Relaxed structures: Pm-3m LaB6(111) on P63/mmc Zr3Al3C5(0001)

1 cell of LaB6(111) on 3 of Zr3Al3C5(0001), with [1-10] along [1-100]; the film is strained by −1.2% and −1.2% in the plane and +1.1% along its normal. The learned potential PET-MAD placed the film on the substrate, for up to three pairs of terminations. DFT then relaxed up to 6 Å on each side of the interface, with the rest of the substrate held and the rest of the film rigid, and the same atoms of each slab alone.

The interface (9 Al, 30 B, 15 C, 5 La and 9 Zr atoms), relaxed in r2SCAN+rVV10:
68
Lattice="0 5.7924 0 -5.0164 -2.8962 0 0 0 38.4" pbc="T T F"
Al -3.348 -0.002 6.894
Al -0.003 -0.002 6.894
Al -1.675 2.894 6.894
C -1.675 0.963 7.095
C -3.348 3.859 7.095
C -0.003 3.859 7.095
Al -3.343 -1.93 9.061
Al -5.015 0.966 9.061
Al -1.671 0.966 9.061
C -5.015 -2.895 9.942
C -3.343 0.001 9.942
C -1.671 2.897 9.942
Zr -1.672 -0.965 11.366
Zr -3.344 1.931 11.366
Zr 0 1.931 11.366
C -3.344 -1.931 12.62
C -1.672 0.965 12.62
C 0 3.862 12.62
Zr -3.344 0 14
Zr 0 0 14.028
Zr -1.671 2.896 14.014
C -1.675 -0.965 15.392
C -3.342 1.929 15.391
C 0 1.934 15.39
Zr -3.327 -1.916 16.682
Zr -5.011 0.944 16.68
Zr -1.693 0.972 16.681
C -3.344 0 17.999
C -1.671 2.895 18.174
C -0.001 0.001 18.444
Al -1.78 -0.968 18.977
Al -4.965 -0.87 18.98
Al -3.29 1.84 18.977
B -2.763 -0.796 21.018
B -4.334 -0.1 21.019
B -2.949 0.905 21.019
La -0.008 -0.001 21.547
B -2.209 2.037 21.987
B -0.662 2.87 21.991
B -2.159 3.794 21.988
B -1.197 2.017 23.447
B -2.685 2.917 23.445
B -1.16 3.757 23.448
La -3.35 0.003 23.762
B -0.522 0.871 24.431
B -4.015 2.909 24.43
B -0.504 4.914 24.434
B -4.518 -2.022 25.861
B -1.015 0.004 25.864
B -4.522 2.025 25.862
La -1.679 2.9 26.366
B -3.845 -0.877 26.854
B -2.343 0.014 26.854
B -3.865 0.87 26.853
B -2.846 -0.868 28.299
B -4.36 0.003 28.298
B -2.85 0.879 28.298
La -0.005 0.001 28.748
B -2.178 2.038 29.287
B -0.683 2.899 29.288
B -2.177 3.765 29.289
B -1.185 2.047 30.767
B -2.666 2.901 30.768
B -1.188 3.755 30.771
La -3.355 0.004 31.112
B -0.47 0.807 31.527
B -4.097 2.897 31.532
B -0.471 4.995 31.53

The strained slab of Pm-3m LaB6(111) alone (30 B and 5 La atoms), relaxed in r2SCAN+rVV10:
35
Lattice="0 5.7924 0 -5.0164 -2.8962 0 0 0 24" pbc="T T F"
B -2.881 -0.792 6.793
B -4.274 0.013 6.793
B -2.879 0.817 6.792
La -0.003 0.009 7.253
B -2.171 2.044 7.6
B -0.673 2.91 7.601
B -2.173 3.774 7.601
B -1.168 2.035 9.063
B -2.682 2.906 9.062
B -1.171 3.781 9.063
La -3.347 0.009 9.623
B -0.507 0.889 10.066
B -4.006 2.904 10.065
B -0.51 4.927 10.065
B -4.512 -2.018 11.505
B -1.013 0.012 11.505
B -4.519 2.027 11.505
La -1.676 2.904 12.011
B -3.842 -0.873 12.499
B -2.34 0.018 12.5
B -3.862 0.874 12.499
B -2.843 -0.864 13.944
B -4.357 0.007 13.944
B -2.846 0.883 13.943
La -0.002 0.005 14.394
B -2.174 2.042 14.932
B -0.68 2.903 14.934
B -2.173 3.769 14.935
B -1.181 2.051 16.413
B -2.663 2.905 16.414
B -1.184 3.759 16.417
La -3.352 0.008 16.757
B -0.466 0.811 17.172
B -4.094 2.901 17.177
B -0.468 4.999 17.176

The interface (9 Al, 30 B, 15 C, 5 La and 9 Zr atoms), relaxed in r2SCAN+rVV10:
68
Lattice="0 5.7924 0 -5.0164 -2.8962 0 0 0 38.4" pbc="T T F"
Al -5.016 -0.964 7.168
Al -1.671 -0.964 7.168
Al -3.344 1.932 7.168
C -3.343 -0.001 7.605
C -5.015 2.896 7.605
C -1.671 2.896 7.605
Zr -3.346 -1.931 9.387
Zr -1.674 0.966 9.387
Zr -0.002 3.862 9.387
C -3.345 1.929 10.596
C -0.001 1.929 10.596
C -1.673 4.826 10.596
Zr -3.344 0 11.995
Zr 0 0 11.995
Zr -1.672 2.896 11.995
C -3.344 -1.931 13.379
C -1.672 0.965 13.379
C 0 3.862 13.379
Zr -3.343 1.941 14.587
Zr -0.013 1.924 14.598
Zr -1.663 4.829 14.604
C -0.006 0.021 16.124
C -1.688 2.898 16.208
C -3.316 -0.055 16.358
Al -3.382 3.771 16.828
Al -1.604 0.989 16.916
Al -0.012 3.929 16.855
Al -3.345 0.003 18.591
C -4.984 0.968 18.788
Al -1.623 2.958 18.773
C -1.723 1.031 18.972
Al -0.138 5.706 19.26
C -3.34 -1.881 19.42
B -2.203 1.798 20.6
B -3.658 2.785 20.794
B -2.263 3.625 20.752
La -4.472 -0.098 21.344
B -0.042 5.688 21.748
B -1.57 0.759 21.76
B -1.568 4.789 21.753
B -2.07 -0.119 23.193
B -0.571 0.765 23.197
B -0.55 4.795 23.175
La -2.747 2.801 23.713
B -4.917 -0.991 24.192
B -3.395 -0.121 24.186
B -4.906 0.76 24.186
B -3.909 -0.993 25.631
B -3.897 0.754 25.625
B -0.405 2.785 25.624
La -1.064 -0.118 26.125
B -3.23 1.898 26.612
B -1.728 2.789 26.613
B -3.25 3.645 26.612
B -2.231 1.908 28.057
B -3.745 2.778 28.057
B -2.235 3.654 28.056
La -4.407 -0.12 28.507
B -1.562 0.748 29.048
B -1.563 4.813 29.046
B -0.069 5.675 29.047
B -2.051 -0.117 30.527
B -0.573 0.737 30.53
B -0.57 4.822 30.526
La -2.74 2.779 30.871
B -4.873 -0.918 31.289
B -3.482 -0.12 31.29
B -4.871 0.686 31.286
